Relaxed surfaces of MnSnTeO6 (P321)

Miller indices refer to the conventional cell with roughly a = 8.8 Å, c = 4.8 Å. A slab's termination, or an adsorbate's site, needn't be the most stable one. Unless it was free, the lattice is the bulk crystal's, which may come from another functional.

A (0001) slab (12 Mn, 72 O, 12 Sn and 12 Te atoms), relaxed in r2SCAN with the first 63 atoms held:
108
Lattice="8.8214 0 0 -4.4107 7.6396 0 0 0 33.2325" pbc="T T F"
O -0.08 1.587 11.716
O 3.076 6.777 11.716
O -2.996 6.915 11.716
O 1.261 4.089 11.932
O -1.5 4.503 11.932
O 0.239 6.687 11.932
O 3.023 1.707 12.005
O 5.831 1.765 12.005
O 4.377 4.168 12.005
Sn 6.178 0 13.035
Sn 1.322 2.289 13.035
Te 0 5.093 12.992
Sn -3.089 5.35 13.035
Te 4.411 2.547 13.079
O 4.65 0.952 14.138
O 2.911 3.136 14.138
O -0.033 3.472 14.066
O 5.672 3.551 14.138
O -1.387 5.933 14.066
O 1.421 5.875 14.066
O 1.414 0.725 14.354
O 7.487 0.863 14.354
O 4.331 6.052 14.354
Te 0 0 15.431
Mn 3.281 0 15.431
Mn -1.64 2.841 15.431
Mn 2.77 4.798 15.431
O -0.08 1.587 16.508
O 3.076 6.777 16.508
O -2.996 6.915 16.508
O 1.261 4.089 16.724
O -1.5 4.503 16.724
O 0.239 6.687 16.724
O 3.023 1.707 16.797
O 5.831 1.765 16.797
O 4.377 4.168 16.797
Sn 6.178 0 17.827
Sn 1.322 2.289 17.827
Te 0 5.093 17.784
Sn -3.089 5.35 17.827
Te 4.411 2.547 17.871
O 4.65 0.952 18.931
O 2.911 3.136 18.931
O -0.033 3.472 18.858
O 5.672 3.551 18.931
O -1.387 5.933 18.858
O 1.421 5.875 18.858
O 1.414 0.725 19.146
O 7.487 0.863 19.146
O 4.331 6.052 19.146
Te 0 0 20.223
Mn 3.281 0 20.223
Mn -1.64 2.841 20.223
Mn 2.77 4.798 20.223
O -0.08 1.587 21.301
O 3.076 6.777 21.301
O -2.996 6.915 21.301
O 1.261 4.089 21.516
O -1.5 4.503 21.516
O 0.239 6.687 21.516
O 3.023 1.707 21.589
O 5.831 1.765 21.589
O 4.377 4.168 21.589
O 1.085 3.899 7.049
O -1.577 4.75 7.049
O 0.491 6.63 7.049
O 2.962 1.748 7.304
O 5.827 1.691 7.304
O 4.443 4.201 7.304
Te 0 5.093 8.039
Te 4.411 2.547 8.251
Sn 5.978 0.009 8.405
Sn 1.429 2.458 8.405
Sn 5.825 5.173 8.405
O -0.107 3.496 9.27
O 1.437 5.799 9.27
O -1.33 5.984 9.27
O 4.548 0.979 9.448
O 2.984 3.212 9.448
O 5.7 3.449 9.448
O 1.378 0.738 9.507
O 7.493 0.824 9.507
O 4.361 6.077 9.507
Te 0 0 10.622
Mn -1.601 2.828 10.669
Mn 2.763 4.839 10.669
Mn -1.161 7.613 10.669
Sn 1.312 2.289 22.616
Te 0 5.093 22.568
Sn -3.084 5.358 22.616
Sn 1.772 7.632 22.616
Te 4.411 2.547 22.667
O -0.011 3.499 23.665
O -1.375 5.9 23.665
O 1.386 5.881 23.665
O 4.604 0.952 23.76
O 2.933 3.176 23.76
O 5.695 3.511 23.76
O 1.339 0.791 23.892
O 7.467 0.764 23.892
O 4.426 6.084 23.892
Mn 3.047 0.039 24.796
Mn 7.265 2.619 24.796
Mn 2.921 4.982 24.796
Te 0 0 25.214
O -0.386 1.635 26.041
O 3.188 6.488 26.041
O -2.802 7.156 26.041

A (01-11) slab (18 Mn, 108 O, 18 Sn and 18 Te atoms), relaxed in r2SCAN:
162
Lattice="8.8214 0 0 0 18.0362 0 0 0 26.5883" pbc="T T F"
O 1.465 2.84 7.191
O 1.326 6.619 7.152
O 2.476 16.081 7.175
O 7.405 7.099 7.335
O 8.593 11.932 7.485
O 4.041 3.048 7.657
Sn 1.643 4.675 7.674
Mn 2.74 1.62 8.028
Mn 7.38 10.416 7.985
Te 4.195 16.079 8.318
O 1.28 0.369 8.447
O 0.108 9.102 8.443
O 5.741 9.195 8.376
O 4.114 0.401 8.549
Te 0.083 7.147 8.546
O 7.312 0.707 8.61
O 2.979 9.567 8.63
O 1.729 13.807 8.619
O 4.355 14.12 8.644
O 8.165 14.574 8.573
Sn 1.145 15.869 8.578
O 5.8 5.053 8.663
Sn 5.915 7.076 8.687
O 0.064 5.196 8.835
O 3.096 5.263 8.915
Te 0.093 12.864 9.063
Te 4.389 3.87 9.314
Mn 3.232 12.857 9.284
Mn 7.53 3.851 9.576
O 4.654 11.493 9.733
O 1.52 11.644 9.709
O 7.489 11.668 9.706
O 2.846 16.178 9.741
Te 8.767 0.621 9.812
O 5.794 2.705 9.824
Te 4.428 9.553 9.806
O 5.591 16.566 9.823
Sn 5.673 0.583 9.887
O 0.211 2.542 9.918
O 2.986 2.702 9.906
O 7.491 7.242 9.93
O 1.38 7.483 9.938
O 4.439 7.583 9.934
O 8.743 16.712 9.914
Sn 1.417 9.612 9.999
Mn 7.128 15.369 10.511
Mn 2.821 6.277 10.883
O 0.016 13.634 10.856
O 4.419 4.742 11.04
O 5.88 9.654 11.097
O 1.357 0.635 11.195
O 7.375 0.68 11.18
O 3.102 9.629 11.225
O 3.06 13.583 11.246
Sn 6.219 11.686 11.253
O 5.868 13.709 11.275
Sn 1.687 2.642 11.431
O 4.348 0.625 11.521
O 1.406 4.71 11.488
O 7.425 4.695 11.463
O 0.011 9.587 11.525
Mn 2.801 17.071 11.628
Mn 7.239 7.994 11.876
Sn 1.337 13.581 12.38
O 1.287 15.695 12.363
O 4.366 15.722 12.517
Sn 5.73 4.595 12.617
O 5.686 6.722 12.562
Te 4.437 13.792 12.593
O 7.312 16.014 12.57
O 8.809 6.756 12.719
O 1.478 11.57 12.746
O 4.699 11.873 12.669
O 5.824 2.585 12.807
O 0.181 2.893 12.84
Te 0.001 4.814 12.827
O 2.928 7.069 12.799
O 7.539 11.676 12.833
O 3.067 2.7 12.92
Te 4.41 1.379 13.294
Mn 7.614 1.379 13.294
Te 0.077 10.397 13.294
Mn 3.324 10.397 13.294
O 3.067 0.058 13.668
O 0.181 17.902 13.749
O 5.824 0.173 13.781
O 7.539 9.118 13.756
O 1.478 9.225 13.842
O 2.928 13.726 13.789
Te 0.001 15.98 13.761
O 4.699 8.922 13.919
O 8.809 14.038 13.869
O 7.312 4.78 14.019
Te 4.437 7.002 13.995
O 5.686 14.072 14.026
Sn 5.73 16.2 13.971
O 4.366 5.072 14.071
O 1.287 5.1 14.226
Sn 1.337 7.213 14.208
Mn 7.239 12.801 14.713
Mn 2.801 3.724 14.96
O 4.348 2.133 15.067
O 0.011 11.207 15.063
O 1.406 16.085 15.1
O 7.425 16.1 15.125
Sn 1.687 0.116 15.157
O 5.868 7.085 15.313
O 3.06 7.212 15.342
Sn 6.219 9.108 15.336
O 1.357 2.123 15.393
O 7.375 2.078 15.409
O 3.102 11.165 15.363
O 5.88 11.14 15.492
O 4.419 16.052 15.548
O 0.016 7.16 15.732
Mn 2.821 14.517 15.705
Mn 7.128 5.425 16.077
Sn 1.417 11.182 16.589
O 2.986 0.056 16.682
O 0.211 0.216 16.67
Sn 5.673 2.175 16.701
O 8.743 4.082 16.674
O 4.439 13.211 16.654
O 1.38 13.311 16.651
O 7.491 13.553 16.659
O 5.794 0.053 16.764
Te 8.767 2.137 16.776
O 5.591 4.229 16.766
O 2.846 4.616 16.847
Te 4.428 11.241 16.782
O 7.489 9.126 16.882
O 1.52 9.151 16.879
O 4.654 9.301 16.855
Mn 7.53 16.943 17.013
Mn 3.232 7.937 17.305
Te 4.389 16.925 17.275
Te 0.093 7.93 17.526
O 3.096 15.532 17.673
O 0.064 15.598 17.753
O 4.355 6.675 17.944
Sn 5.915 13.719 17.901
O 5.8 15.741 17.925
O 7.312 2.051 17.978
O 4.114 2.357 18.039
Sn 1.145 4.925 18.011
O 8.165 6.22 18.015
O 1.729 6.987 17.969
O 2.979 11.227 17.958
Te 0.083 13.648 18.042
O 1.28 2.389 18.141
O 0.108 11.693 18.145
O 5.741 11.599 18.213
Te 4.195 4.715 18.271
Mn 2.74 1.138 18.56
Mn 7.38 10.378 18.604
Sn 1.643 16.119 18.914
O 4.041 17.746 18.932
O 8.593 8.863 19.103
O 7.405 13.696 19.253
O 2.476 4.713 19.413
O 1.326 14.176 19.437
O 1.465 17.955 19.398

A (10-11) slab (18 Mn, 108 O, 18 Sn and 18 Te atoms), relaxed in r2SCAN with the first 64 atoms held:
162
Lattice="8.8214 0 0 0 18.0362 0 0 0 26.3669" pbc="T T F"
O 2.911 4.516 10.896
O 5.825 8.977 10.896
O 7.321 13.535 10.896
O 1.414 17.995 10.896
O 3.076 8.86 10.969
O 7.487 17.878 10.969
Mn 2.77 6.611 11.108
Mn 7.181 15.629 11.108
O 0.239 8.898 11.199
O 4.65 17.916 11.199
Sn 6.178 1.273 11.628
Sn 1.767 10.291 11.628
O 4.65 2.666 12.056
Mn 7.181 4.953 12.148
O 0.239 11.684 12.056
Mn 2.77 13.971 12.148
O 7.487 2.705 12.287
O 3.076 11.723 12.287
O 1.414 2.588 12.36
O 7.321 7.048 12.36
O 5.825 11.606 12.36
O 2.911 16.066 12.36
O 1.261 6.697 12.58
O 4.377 6.803 12.6
O 5.672 15.715 12.58
O 8.788 15.821 12.6
Sn 5.732 8.352 12.844
Sn 1.322 17.37 12.844
Te 0 8.111 12.944
Te 4.411 17.129 12.944
O 5.831 0.326 13.439
O 3.023 0.375 13.408
O 1.421 9.344 13.439
O 7.434 9.393 13.408
O 8.742 0.629 13.589
O 4.331 9.648 13.589
Te 0 2.546 13.658
Mn 3.281 2.546 13.658
O 8.742 4.463 13.727
Te 4.411 11.564 13.658
Mn 7.691 11.564 13.658
O 4.331 13.481 13.727
O 3.023 4.718 13.907
O 5.831 4.767 13.877
O 7.434 13.736 13.907
O 1.421 13.785 13.877
Te 4.411 6 14.371
Te 0 15.018 14.371
Sn 1.322 5.759 14.471
Sn 5.732 14.777 14.471
O 8.788 7.308 14.716
O 5.672 7.414 14.735
O 4.377 16.326 14.716
O 1.261 16.432 14.735
O 7.487 2.388 15.029
O 1.414 2.505 14.955
O 2.911 7.063 14.955
O 3.076 11.406 15.029
O 5.825 11.523 14.955
O 7.321 16.081 14.955
Mn 7.181 0.14 15.167
Mn 2.77 9.158 15.167
O 4.65 2.426 15.259
O 0.239 11.445 15.259
O 0.259 6.413 7.137
O 4.669 15.431 7.137
Sn 1.338 8.096 7.754
Sn 5.748 17.114 7.754
O 7.447 0.369 8.208
O 7.255 4.555 8.194
O 3.036 9.387 8.208
O 2.844 13.573 8.194
O 4.302 0.247 8.347
O 8.713 9.265 8.347
O 1.483 0.044 8.403
Mn 7.262 2.525 8.406
O 5.894 9.062 8.403
Mn 2.851 11.544 8.406
O 1.146 4.072 8.508
O 5.557 13.09 8.508
O 4.482 4.265 8.575
O 0.071 13.283 8.575
Te 0.046 5.564 8.815
Te 4.457 14.582 8.815
Sn 5.752 5.781 9.013
Sn 1.341 14.799 9.013
O 1.408 6.819 9.419
O 7.419 6.842 9.354
O 4.261 7.096 9.424
O 5.818 15.837 9.419
O 3.009 15.86 9.354
O 8.672 16.114 9.424
Te 0.004 0.023 9.537
Te 4.414 9.042 9.537
Mn 3.076 0.035 9.623
Mn 7.486 9.053 9.623
O 8.718 1.943 9.767
O 5.841 2.242 9.842
O 4.308 10.961 9.767
O 1.43 11.26 9.842
O 2.989 2.17 9.885
O 7.399 11.188 9.885
Te 4.375 3.434 10.31
Te 8.785 12.452 10.31
Sn 1.299 3.268 10.413
Sn 5.709 12.286 10.413
O 8.718 4.789 10.627
O 4.307 13.807 10.627
O 5.638 4.852 10.803
O 1.227 13.87 10.803
Sn 6.196 3.834 15.709
Sn 1.785 12.852 15.709
O 4.551 5.183 16.155
Mn 7.252 7.451 16.229
O 0.141 14.201 16.155
Mn 2.841 16.469 16.229
O 1.33 5.124 16.346
O 5.741 14.143 16.346
O 2.945 0.516 16.366
O 7.465 5.306 16.407
O 7.356 9.534 16.366
O 3.055 14.324 16.407
O 5.672 0.203 16.487
O 1.261 9.221 16.487
O 8.745 0.241 16.739
O 4.334 9.259 16.739
Sn 1.324 1.791 16.879
Sn 5.735 10.809 16.879
Te 4.418 1.618 17.001
Te 0.008 10.636 17.001
O 3.044 2.944 17.401
O 8.72 3.109 17.376
O 7.455 11.962 17.401
O 4.309 12.127 17.376
O 5.844 2.862 17.494
Mn 3.024 5.083 17.528
O 1.433 11.88 17.494
Mn 7.435 14.101 17.528
O 6.112 7.376 17.575
O 1.701 16.394 17.575
Te 0.005 4.994 17.825
Te 4.416 14.012 17.825
O 8.79 6.938 17.926
O 3 6.963 17.925
O 4.379 15.957 17.926
O 7.411 15.981 17.925
Sn 1.471 8.26 18.272
Sn 5.881 17.279 18.272
Te 4.737 8.425 18.497
Te 0.327 17.443 18.497
O 4.516 0.756 18.691
O 0.105 9.774 18.691
O 1.257 1.058 18.773
O 1.673 4.857 18.766
O 5.668 10.076 18.773
O 6.084 13.875 18.766
Mn 7.387 2.477 18.892
Mn 2.976 11.495 18.892
O 7.297 0.43 19.091
O 2.887 9.448 19.091
O 7.703 4.507 19.213
O 3.292 13.525 19.213

A (11-20) slab (18 Mn, 108 O, 18 Sn and 18 Te atoms), relaxed in r2SCAN with the first 54 atoms held:
162
Lattice="9.584 0 0 0 15.2791 0 0 0 26.5091" pbc="T T F"
Mn 0 4.798 11.551
Mn 4.792 4.798 11.551
Mn 0 10.481 11.551
Mn 4.792 10.481 11.551
O 1.293 3.136 11.691
O 6.085 3.136 11.691
O 3.499 12.143 11.691
O 8.291 12.143 11.691
O 3.426 1.707 11.804
O 8.218 1.707 11.804
O 1.366 13.572 11.804
O 6.158 13.572 11.804
O 3.715 6.777 11.856
O 8.507 6.777 11.856
O 1.077 8.502 11.856
O 5.869 8.502 11.856
Mn 0 0 12.061
Mn 4.792 0 12.061
O 1.077 6.052 13.111
O 5.869 6.052 13.111
O 3.715 9.227 13.111
O 8.507 9.227 13.111
Te 2.352 2.547 13.191
Te 7.144 2.547 13.191
O 3.426 4.168 13.158
O 8.218 4.168 13.158
Te 0 7.64 13.191
Te 4.792 7.64 13.191
O 1.366 11.111 13.158
O 6.158 11.111 13.158
Te 2.44 12.733 13.191
Te 7.232 12.733 13.191
O 1.293 0.952 13.43
O 6.085 0.952 13.43
O 3.499 14.327 13.43
O 8.291 14.327 13.43
O 1.293 3.551 14.452
O 6.085 3.551 14.452
Sn 2.396 5.35 14.513
Sn 7.188 5.35 14.513
Sn 2.396 9.929 14.513
Sn 7.188 9.929 14.513
O 3.499 11.729 14.452
O 8.291 11.729 14.452
O 3.426 1.765 14.612
O 8.218 1.765 14.612
O 3.715 6.915 14.605
O 8.507 6.915 14.605
O 1.077 8.364 14.605
O 5.869 8.364 14.605
O 1.366 13.514 14.612
O 6.158 13.514 14.612
Sn 2.396 0 14.958
Sn 7.188 0 14.958
O 0.742 1.223 7.423
O 5.534 1.223 7.423
O 3.493 4.257 7.384
O 8.285 4.257 7.384
O 1.273 6.018 7.45
O 6.065 6.018 7.45
O 3.519 9.261 7.45
O 8.311 9.261 7.45
O 1.299 11.022 7.384
O 6.091 11.022 7.384
O 4.05 14.056 7.423
O 8.842 14.056 7.423
Mn 4.591 2.833 7.73
Mn 9.383 2.833 7.73
Mn 0.201 12.446 7.73
Mn 4.993 12.446 7.73
Mn 0 7.64 7.775
Mn 4.792 7.64 7.775
O 3.441 1.463 8.65
O 8.233 1.463 8.65
O 1.351 13.816 8.65
O 6.143 13.816 8.65
Te 0 0 8.673
Te 4.792 0 8.673
Te 2.363 5.159 8.671
Te 7.156 5.159 8.671
Te 2.429 10.12 8.671
Te 7.221 10.12 8.671
O 1.243 3.509 8.769
O 6.035 3.509 8.769
O 3.549 11.77 8.769
O 8.341 11.77 8.769
O 3.504 6.664 9.029
O 8.296 6.664 9.029
O 1.288 8.615 9.029
O 6.08 8.615 9.029
O 3.423 4.059 9.993
O 8.215 4.059 9.993
O 1.369 11.22 9.993
O 6.161 11.22 9.993
O 0.977 0.788 10.146
O 5.769 0.788 10.146
Sn 2.33 2.317 10.12
Sn 7.122 2.317 10.12
Sn 2.462 12.962 10.12
Sn 7.254 12.962 10.12
O 3.815 14.491 10.146
O 8.607 14.491 10.146
O 1.386 5.863 10.237
O 6.178 5.863 10.237
O 3.406 9.416 10.237
O 8.198 9.416 10.237
Sn 2.396 7.64 10.56
Sn 7.188 7.64 10.56
Mn 4.675 2.96 15.84
Mn 9.467 2.96 15.84
Mn 0.117 12.319 15.84
Mn 4.909 12.319 15.84
O 3.376 4.498 16.165
O 8.168 4.498 16.165
O 1.333 6.013 16.157
O 6.125 6.013 16.157
O 3.459 9.266 16.157
O 8.251 9.266 16.157
O 1.416 10.781 16.165
O 6.208 10.781 16.165
O 1.144 0.871 16.35
O 5.936 0.871 16.35
O 3.648 14.408 16.35
O 8.44 14.408 16.35
Mn 0 7.64 16.617
Mn 4.792 7.64 16.617
O 1.105 3.564 17.362
O 5.897 3.564 17.362
O 3.687 11.716 17.362
O 8.479 11.716 17.362
O 3.76 1.585 17.469
O 8.552 1.585 17.469
O 1.032 13.694 17.469
O 5.824 13.694 17.469
Te 0 0 17.644
Te 4.792 0 17.644
Te 2.287 5.209 17.658
Te 7.079 5.209 17.658
Te 2.505 10.07 17.658
Te 7.297 10.07 17.658
O 3.481 6.648 17.948
O 8.273 6.648 17.948
O 1.311 8.631 17.948
O 6.103 8.631 17.948
Sn 2.161 2.294 18.412
Sn 6.953 2.294 18.412
Sn 2.631 12.985 18.412
Sn 7.424 12.985 18.412
O 3.118 3.916 18.95
O 7.91 3.916 18.95
O 1.189 5.927 18.945
O 5.981 5.927 18.945
O 3.603 9.352 18.945
O 8.395 9.352 18.945
O 1.674 11.364 18.95
O 6.466 11.364 18.95
O 1.083 0.771 19.056
O 5.875 0.771 19.056
O 3.709 14.509 19.056
O 8.501 14.509 19.056
Sn 2.396 7.64 19.654
Sn 7.188 7.64 19.654
